Relaxed structures from a DFT study of Li on Ta's site in TaN (P-6m2)

They can include metastable forms and reference structures, such as a clean host or a free molecule. Learned potentials proposed many of the starting structures, and made any amorphous part.

A periodic cell (LiN48Ta47), relaxed in PBEsol:
96
Lattice="0 -10.1294 0 -8.7723 5.0647 0 0 0 -11.4834" pbc="T T T"
N -2.916 -8.442 -10.052
N -0.003 -8.435 -10.052
N -4.395 -5.914 -10.057
N -1.466 -5.916 -10.052
N -5.844 -3.37 -10.052
N -2.932 -3.377 -10.052
N -4.382 -0.851 -10.052
N -7.31 -0.834 -10.057
N -1.453 -0.849 -10.057
N -7.31 -5.846 -10.02
N -0.054 -3.408 -10.02
N -5.794 1.657 -10.02
Ta -7.31 2.532 -8.687
Ta -1.462 -7.597 -8.614
Ta -8.763 -5.061 -8.619
Ta -5.857 -5.061 -8.619
Ta -2.93 -5.069 -8.613
Ta -0.008 -5.059 -8.619
Ta -7.31 -2.525 -8.613
Ta -4.386 -2.533 -8.614
Ta -1.461 -2.542 -8.619
Ta -5.84 0.006 -8.619
Ta -2.917 -0.004 -8.613
Ta -4.387 2.522 -8.619
N -4.389 -5.911 -7.175
N -1.463 -5.909 -7.176
N -8.771 -3.376 -7.176
N -5.849 -3.376 -7.176
N -2.924 -3.378 -7.176
N -7.31 -0.841 -7.175
N -4.385 -0.844 -7.176
N -1.459 -0.846 -7.175
N -8.764 1.693 -7.188
N -5.856 1.693 -7.188
N -2.924 1.687 -7.176
N -7.31 4.211 -7.188
Ta -1.462 -7.597 -5.743
Ta -5.849 -5.068 -5.743
Ta -2.925 -5.065 -5.743
Ta -7.31 -2.532 -5.743
Ta -4.386 -2.533 -5.743
Ta -1.458 -2.532 -5.743
Ta -8.77 0.003 -5.742
Ta -5.85 0.002 -5.743
Ta -2.923 -0.001 -5.743
Ta -7.31 2.532 -5.742
Ta -4.389 2.533 -5.743
Ta -8.771 5.061 -5.743
N -4.389 -5.911 -4.31
N -1.463 -5.909 -4.309
N -8.771 -3.376 -4.309
N -5.849 -3.376 -4.309
N -2.924 -3.378 -4.309
N -7.31 -0.841 -4.31
N -4.385 -0.844 -4.309
N -1.459 -0.846 -4.31
N -8.764 1.693 -4.297
N -5.856 1.693 -4.297
N -2.924 1.687 -4.309
N -7.31 4.211 -4.297
Ta -1.462 -7.597 -2.871
Ta -8.763 -5.061 -2.866
Ta -5.857 -5.061 -2.866
Ta -2.93 -5.069 -2.873
Ta -0.008 -5.059 -2.866
Ta -7.31 -2.525 -2.873
Ta -4.386 -2.533 -2.871
Ta -1.461 -2.542 -2.866
Ta -5.84 0.006 -2.866
Ta -2.917 -0.004 -2.873
Ta -4.387 2.522 -2.866
Ta -7.31 2.532 -2.798
N -7.31 -5.846 -1.465
N -0.054 -3.408 -1.465
N -5.793 1.656 -1.465
N -2.916 -8.442 -1.433
N -0.003 -8.435 -1.433
N -4.395 -5.914 -1.428
N -1.466 -5.916 -1.433
N -5.844 -3.37 -1.433
N -2.932 -3.377 -1.433
N -4.382 -0.851 -1.433
N -7.31 -0.834 -1.428
N -1.453 -0.849 -1.428
Ta -1.462 -7.597 -0.001
Ta -5.872 -5.079 -0.001
Ta -2.931 -5.069 -0.001
Ta 0 -5.037 -0.001
Ta -7.31 -2.524 -0.001
Ta -4.386 -2.533 -0.001
Ta -1.438 -2.546 -0.001
Ta -5.848 0.028 -0.001
Ta -2.916 -0.005 -0.001
Li -7.31 2.534 -0.001
Ta -4.41 2.518 -0.001
Ta -8.748 5.051 -0.001

A periodic cell (LiN48Ta47, net moment 2.6 μB), relaxed in r2SCAN:
96
Lattice="0 -10.1722 0 -8.8094 5.0861 0 0 0 -11.5388" pbc="T T T"
N -2.932 -8.478 -10.102
N -0.001 -8.472 -10.102
N -7.341 -5.878 -10.065
N -4.414 -5.939 -10.106
N -1.472 -5.937 -10.102
N -5.872 -3.386 -10.102
N -2.941 -3.392 -10.102
N -0.049 -3.419 -10.065
N -4.401 -0.851 -10.102
N -1.458 -0.853 -10.106
N -7.341 -0.836 -10.106
N -5.824 1.667 -10.065
Ta -1.468 -7.629 -8.655
Ta -8.799 -5.082 -8.658
Ta -5.883 -5.082 -8.658
Ta -2.943 -5.09 -8.654
Ta -0.009 -5.08 -8.658
Ta -1.467 -2.554 -8.658
Ta -7.341 -2.535 -8.654
Ta -4.405 -2.543 -8.655
Ta -5.864 0.006 -8.658
Ta -2.93 -0.004 -8.654
Ta -7.341 2.543 -8.726
Ta -4.406 2.532 -8.658
N -4.407 -5.935 -7.21
N -1.47 -5.933 -7.211
N -8.808 -3.389 -7.211
N -5.874 -3.389 -7.211
N -2.937 -3.393 -7.211
N -7.341 -0.844 -7.21
N -4.403 -0.847 -7.211
N -1.465 -0.849 -7.21
N -8.804 1.699 -7.221
N -5.879 1.699 -7.221
N -2.936 1.693 -7.211
N -7.341 4.232 -7.221
Ta -1.468 -7.629 -5.769
Ta -5.874 -5.088 -5.769
Ta -2.938 -5.087 -5.769
Ta -7.341 -2.541 -5.769
Ta -4.405 -2.543 -5.769
Ta -1.466 -2.543 -5.769
Ta -8.808 0.002 -5.769
Ta -5.874 0.002 -5.769
Ta -2.935 -0.001 -5.769
Ta -7.341 2.543 -5.769
Ta -4.407 2.543 -5.769
Ta -8.808 5.084 -5.769
N -4.407 -5.935 -4.329
N -1.47 -5.933 -4.328
N -8.808 -3.389 -4.328
N -5.874 -3.389 -4.328
N -2.937 -3.393 -4.328
N -7.341 -0.844 -4.329
N -4.403 -0.847 -4.328
N -1.465 -0.849 -4.329
N -8.804 1.699 -4.318
N -5.879 1.699 -4.318
N -2.936 1.693 -4.328
N -7.341 4.232 -4.318
Ta -1.468 -7.629 -2.884
Ta -8.799 -5.082 -2.881
Ta -5.883 -5.082 -2.881
Ta -2.943 -5.09 -2.885
Ta -0.009 -5.08 -2.881
Ta -1.467 -2.554 -2.881
Ta -7.341 -2.535 -2.885
Ta -4.405 -2.543 -2.884
Ta -5.864 0.006 -2.881
Ta -2.93 -0.004 -2.885
Ta -4.406 2.532 -2.881
Ta -7.341 2.543 -2.813
N -7.341 -5.878 -1.474
N -0.049 -3.419 -1.474
N -5.824 1.667 -1.474
N -2.932 -8.478 -1.437
N -0.001 -8.472 -1.437
N -4.414 -5.939 -1.433
N -1.472 -5.937 -1.437
N -5.872 -3.386 -1.437
N -2.941 -3.392 -1.437
N -4.401 -0.851 -1.437
N -1.458 -0.853 -1.433
N -7.341 -0.836 -1.433
Ta -1.468 -7.629 0
Ta -8.785 -5.086 0
Ta -5.897 -5.086 0
Ta -2.945 -5.091 0
Ta -0.012 -5.065 0
Ta -1.456 -2.564 0
Ta -7.341 -2.533 0
Ta -4.405 -2.543 0
Ta -5.861 0.021 0
Ta -2.927 -0.005 0
Li -7.341 2.543 0
Ta -4.417 2.522 0
